Relaxed structures: P63/mmc Be(10-11) on P-4m2 InGaP2(100) [zincblende (110)]

5 cells of Be(10-11) on 2 of InGaP2(100), with [1-543] along [011]; the film is strained by +1.0% and −2.2% in the plane and −0.2% along its normal. The learned potential PET-MAD placed the film on the substrate, for up to three pairs of terminations. DFT then relaxed up to 6 Å on each side of the interface, with the rest of the substrate held and the rest of the film rigid, and the same atoms of each slab alone.

The interface (Be60Ga12In12P24), relaxed in r2SCAN+rVV10:
108
Lattice="3.9847 5.7092 0 -3.9847 5.7092 0 0 0 46.08" pbc="T T F"
P -1.998 3.951 6.721
P 1.987 3.951 6.721
In -0.006 5.305 7.288
In -0.006 11.014 7.288
Ga -1.99 8.554 8.831
Ga 1.994 8.554 8.831
P 0.001 1.534 8.861
P 0.001 7.243 8.861
P -1.993 4.134 10.861
P 1.992 4.134 10.861
In 0.001 5.697 10.893
In 0.001 11.406 10.893
P 0 1.548 12.862
Ga -1.992 2.855 12.862
Ga 1.992 2.855 12.862
P 0 7.257 12.862
In 0 0 14.854
P -1.992 4.161 14.854
P 1.992 4.161 14.854
In 0 5.709 14.854
P 0 1.548 16.846
Ga -1.992 2.855 16.846
Ga 1.992 2.855 16.846
P 0 7.257 16.846
In 0 0 18.839
P -1.992 4.161 18.839
P 1.992 4.161 18.839
In 0 5.709 18.839
P 0 1.548 20.831
Ga -1.992 2.855 20.831
Ga 1.992 2.855 20.831
P 0 7.257 20.831
In 0 0 22.823
P -1.992 4.161 22.823
P 1.992 4.161 22.823
In 0 5.709 22.823
P -0.014 1.556 24.837
P 0.027 7.235 24.83
Ga -1.971 8.522 24.782
Ga 1.983 8.57 24.789
P -1.995 4.273 26.696
P 2.01 4.079 26.769
In 0.074 5.662 26.822
In 3.913 5.731 26.847
Ga -2.023 3.128 28.703
P 0.19 7.226 28.766
Ga -1.864 8.537 28.753
P 0.003 1.508 28.957
Be -1.001 4.81 30.637
Be 3.042 5.951 30.563
Be -0.955 7.047 30.606
Be -0.959 2.534 30.666
Be -0.993 9.417 30.71
Be 1.135 7.035 30.813
Be 1.214 4.781 30.914
Be -2.765 5.958 30.896
Be 1.203 9.422 30.931
Be 1.238 2.558 30.974
Be -0.035 1.375 32.335
Be -0.063 3.658 32.281
Be -0.052 5.934 32.292
Be -0.059 8.231 32.264
Be -0.059 10.553 32.27
Be -1.888 4.772 32.631
Be 2.106 5.96 32.611
Be -1.882 7.097 32.629
Be 2.094 8.215 32.617
Be 2.101 3.694 32.662
Be 0.851 2.521 34.022
Be 0.849 4.817 34.007
Be -3.132 5.942 34.017
Be 0.847 7.087 34.007
Be 0.847 9.364 34.004
Be -0.989 3.659 34.329
Be 2.998 4.806 34.325
Be -0.97 5.939 34.331
Be 3.001 7.09 34.327
Be -0.977 8.229 34.323
Be 1.755 3.659 35.725
Be -2.229 4.801 35.725
Be 1.755 5.943 35.725
Be -2.229 7.085 35.725
Be 1.755 8.227 35.725
Be -0.074 0.235 36.043
Be -0.074 2.518 36.043
Be -0.074 4.802 36.043
Be -0.074 7.086 36.043
Be -0.074 9.369 36.043
Be -1.333 3.662 37.416
Be 2.651 4.803 37.416
Be -1.333 5.945 37.416
Be 2.651 7.087 37.416
Be -1.334 8.229 37.416
Be 0.818 1.378 37.774
Be 0.818 3.662 37.774
Be -3.166 4.804 37.774
Be 0.818 5.946 37.774
Be 0.818 8.229 37.774
Be -0.442 2.522 39.174
Be -0.442 4.805 39.174
Be 3.542 5.947 39.174
Be -0.442 7.089 39.174
Be -0.442 9.373 39.174
Be 1.74 2.519 39.419
Be -2.244 3.661 39.419
Be 1.74 4.803 39.419
Be -2.244 5.945 39.419
Be 1.74 7.087 39.419

The strained slab of P63/mmc Be(10-11) alone (Be60), relaxed in r2SCAN+rVV10:
60
Lattice="3.9847 5.7092 0 -3.9847 5.7092 0 0 0 22.4" pbc="T T F"
Be -0.977 2.512 6.79
Be -0.977 4.795 6.79
Be 3.007 5.937 6.79
Be -0.977 7.079 6.79
Be -0.977 9.363 6.79
Be 1.22 2.511 7.032
Be 1.22 4.795 7.032
Be -2.765 5.937 7.032
Be 1.22 7.079 7.032
Be 1.22 9.362 7.032
Be -0.044 1.369 8.431
Be -0.044 3.653 8.431
Be -0.044 5.937 8.431
Be -0.044 8.22 8.431
Be -0.044 10.504 8.431
Be 2.115 3.653 8.806
Be -1.87 4.794 8.806
Be 2.115 5.936 8.806
Be -1.87 7.078 8.806
Be 2.115 8.22 8.806
Be 0.854 2.511 10.173
Be 0.853 4.794 10.173
Be -3.131 5.936 10.173
Be 0.854 7.078 10.173
Be 0.854 9.362 10.173
Be -0.973 3.652 10.503
Be 3.012 4.794 10.503
Be -0.973 5.936 10.503
Be 3.012 7.078 10.503
Be -0.973 8.22 10.503
Be 1.766 3.652 11.892
Be -2.219 4.794 11.892
Be 1.766 5.936 11.892
Be -2.219 7.077 11.892
Be 1.765 8.219 11.892
Be -0.064 0.227 12.209
Be -0.064 2.511 12.209
Be -0.064 4.795 12.209
Be -0.064 7.079 12.209
Be -0.064 9.362 12.209
Be -1.323 3.654 13.583
Be 2.661 4.796 13.583
Be -1.323 5.938 13.583
Be 2.661 7.08 13.583
Be -1.323 8.222 13.583
Be 0.829 1.371 13.941
Be 0.829 3.655 13.941
Be -3.156 4.797 13.941
Be 0.828 5.939 13.941
Be 0.829 8.222 13.941
Be -0.432 2.514 15.341
Be -0.432 4.798 15.341
Be 3.553 5.94 15.341
Be -0.432 7.082 15.341
Be -0.432 9.366 15.341
Be 1.75 2.512 15.586
Be -2.234 3.654 15.586
Be 1.75 4.796 15.586
Be -2.234 5.938 15.586
Be 1.75 7.08 15.586

The interface (Be60Ga12In12P24), relaxed in r2SCAN+rVV10:
108
Lattice="3.9847 5.7092 0 -3.9847 5.7092 0 0 0 46.08" pbc="T T F"
P -0.005 1.449 6.603
P -0.005 7.159 6.603
Ga -1.996 8.206 7.298
Ga 1.989 8.206 7.298
In 0.002 0.016 8.741
In 0.002 5.725 8.741
P -1.992 4.179 8.915
P 1.992 4.179 8.915
P 0.002 1.523 10.824
P 0.002 7.232 10.824
Ga -1.99 8.547 10.889
Ga 1.995 8.547 10.889
In 0 0 12.847
P -1.992 4.161 12.847
P 1.992 4.161 12.847
In 0 5.709 12.847
P 0 1.548 14.84
Ga -1.992 2.855 14.84
Ga 1.992 2.855 14.84
P 0 7.257 14.84
In 0 0 16.832
P -1.992 4.161 16.832
P 1.992 4.161 16.832
In 0 5.709 16.832
P 0 1.548 18.824
Ga -1.992 2.855 18.824
Ga 1.992 2.855 18.824
P 0 7.257 18.824
In 0 0 20.817
P -1.992 4.161 20.817
P 1.992 4.161 20.817
In 0 5.709 20.817
P 0 1.548 22.809
Ga -1.992 2.855 22.809
Ga 1.992 2.855 22.809
P 0 7.257 22.809
P -1.963 4.146 24.794
P 1.975 4.153 24.811
In 0 5.718 24.8
In 0.013 11.368 24.77
P 0.002 7.353 26.73
P -0.013 1.469 26.77
Ga -1.939 2.839 26.783
Ga 1.919 2.842 26.801
P -1.785 4.13 28.74
In 0.059 5.916 28.73
In -3.903 5.643 28.752
P 2.022 4.004 28.91
Be 1.179 2.764 30.626
Be 1.148 9.551 30.661
Be 1.174 5.028 30.768
Be 1.128 7.318 30.788
Be -0.737 3.854 30.888
Be -2.826 6.219 30.884
Be -0.647 1.559 31.013
Be -0.637 8.459 31.018
Be -0.643 6.211 31.138
Be 3.382 5.057 31.172
Be -1.908 2.735 32.386
Be 2.088 3.879 32.431
Be -1.925 5.011 32.379
Be 2.061 6.17 32.414
Be -1.911 7.356 32.406
Be 0.246 2.744 32.709
Be 0.236 5.003 32.742
Be 0.245 0.504 32.8
Be 0.246 7.293 32.772
Be 0.254 9.589 32.764
Be -1.01 1.615 34.135
Be -1.016 3.877 34.115
Be 2.975 5.033 34.133
Be -1.01 6.159 34.127
Be -1.007 8.448 34.137
Be 1.141 3.885 34.438
Be -2.836 5.027 34.449
Be -2.847 7.315 34.446
Be 1.153 8.444 34.449
Be 1.14 6.165 34.456
Be -0.103 0.458 35.845
Be -0.103 2.741 35.845
Be -0.103 5.025 35.845
Be -0.103 7.309 35.845
Be -0.103 9.592 35.845
Be -1.932 3.884 36.163
Be 2.053 5.026 36.163
Be -1.932 6.168 36.163
Be 2.053 7.31 36.163
Be -1.932 8.451 36.163
Be 0.793 1.602 37.536
Be 0.793 3.885 37.536
Be -3.192 5.027 37.536
Be 0.793 6.169 37.536
Be 0.793 8.453 37.536
Be -1.04 2.744 37.894
Be -1.04 5.028 37.894
Be 2.945 6.17 37.894
Be -1.04 7.311 37.894
Be -1.04 9.595 37.894
Be 1.684 2.746 39.294
Be -2.3 3.887 39.294
Be 1.684 5.029 39.294
Be -2.3 6.171 39.294
Be 1.684 7.313 39.294
Be -0.118 1.601 39.539
Be -0.118 3.885 39.539
Be -0.118 6.169 39.539
Be -0.118 8.453 39.539
Be -0.118 10.736 39.539
